Crystal record: SrCdBiH (P4/nmm)

This crystal was derived from BaMgBiF (P4/nmm; itself a constructed crystal) by replacing Mg by Cd, then replacing F by H, then replacing Ba by Sr.

How was it computed?
The geometry is from r2SCAN (VASP, 520 eV cutoff) under symmetry constraints. Single-point runs followed with the hybrid HSE06 (VASP). Values from PBEsol (GPAW) follow a separate relaxation.

Computing times, on virtual CPUs of a shared Intel Xeon server
Method | k-points | One run
r2SCAN (VASP) | 6×6×3 | not given
PBEsol (GPAW) | 6×6×3 | 77 s on 2 CPUs
mTASK (VASP) | 6×6×3 | not given
r2SCAN+D4 (VASP) | 6×6×3 | not given
M08-SO (VASP) | 3×3×2 | not given
HSE06 (VASP) | 3×3×2 | not given
One run is the wall time to compute the 8-atom cell from scratch, at fixed geometry with those k-points, plus any analysis of its bands, orbitals and charges, which differs between methods.

Spin-orbit coupling is left out of the properties listed below, though the crystal holds Bi. Optical values are for the mean permittivity over polarisations, from direct transitions, broadened by 0.1 eV or more, and lack excitons, local fields and phonons. They have a k-mesh of their own (10×10×4), which can leave them a few per cent off. For HSE06 they come from the transitions of r2SCAN, all moved by the difference between the direct gaps, which can jump by a few tenths of an eV where that gap changes its k-point or its bands. The onset of absorption is not the band gap. In tests on known crystals, it was typically 23% too low in PBEsol and 8% too low in r2SCAN, but 9% too high with the hybrid HSE06.

Where are the atoms?
The crystal is tetragonal (P4/nmm). Its primitive cell in fractional coordinates:
a, b, c = 4.579, 4.579, 9.279 Å; α, β, γ = 90°, 90°, 90°
H 0 0 0.5
H 0.5 0.5 0.5
Cd 0 0 0
Cd 0.5 0.5 0
Sr 0.5 0 0.3729
Sr 0 0.5 0.6271
Bi 0.5 0 0.7898
Bi 0 0.5 0.2102

What does the calculation predict?
Property | Method and value
Band gap (eV) | r2SCAN gives 0.75, HSE06 gives 0.96, PBEsol gives 0.30
Formation energy (eV/atom) | r2SCAN gives −0.569, PBEsol gives −0.485
Volume per atom (Å³) | r2SCAN gives 24.32, PBEsol gives 23.04
Onset of strong absorption (10 per μm), in eV | r2SCAN gives 1.81, HSE06 gives 2.05, PBEsol gives 1.44
Reflectance at 589 nm (%) | r2SCAN gives 44.6, HSE06 gives 41.0, PBEsol gives 48.3
Refractive index at 589 nm | r2SCAN gives 4.66, HSE06 gives 4.49, PBEsol gives 4.61

In r2SCAN the gap is direct; the conduction edge is mainly Cd s. M08-SO typically makes a semiconductor's gap 1.7 eV too wide. The hybrid M08-SO in the program VASP disagrees on the band gap, giving 2.81 eV.

What is known of its stability?
At 0 K, the machine-learned potential PET-OMAD-S finds no imaginary vibration in a supercell of 64 atoms.